Relaxed surfaces of LiBeP (P63/mmc)

Miller indices refer to the conventional cell with roughly a = 3.6 Å, c = 7.5 Å. A slab's termination, or an adsorbate's site, needn't be the most stable one. Unless it was free, the lattice is the bulk crystal's, which may come from another functional.

A (0001) slab (8 Be, 8 Li and 8 P atoms), relaxed in r2SCAN:
24
Lattice="3.6209 0 0 0 6.2717 0 0 0 28.9684" pbc="T T F"
Li 0 0.094 7.542
Be 0 4.141 8.774
P 1.81 5.228 8.781
Be 1.81 1.066 9.004
P 0 2.08 8.989
Li 1.81 3.146 10.721
Li 0 6.269 10.794
P 1.81 1.043 12.637
Be 0 2.091 12.604
P 0 4.185 12.608
Be 1.81 5.226 12.637
Li 0 0.019 14.489
Li 1.81 3.117 14.479
P 0 2.093 16.332
Be 0 4.182 16.331
Be 1.81 1.045 16.364
P 1.81 5.223 16.361
Li 1.81 3.138 18.175
Li 0 6.261 18.247
P 1.81 1.056 19.979
Be 0 2.07 19.964
P 0 4.179 20.187
Be 1.81 5.266 20.194
Li 1.81 3.042 21.427

A (0001) slab (4 Be, 4 Li and 4 P atoms), relaxed in r2SCAN with the first 6 atoms held:
12
Lattice="3.6209 0 0 -1.8105 3.1358 0 0 0 27.1049" pbc="T T F"
Li 0 0 10.757
P 1.81 1.045 12.621
Be 0 2.091 12.621
Li 0 0 14.484
Be 1.81 1.045 16.348
P 0 2.091 16.348
Li 0 0 7.196
P 0 2.091 8.736
Be 1.81 1.045 8.878
Li 0 0 18.367
P 1.81 1.045 20.008
Be 0 2.091 20.188
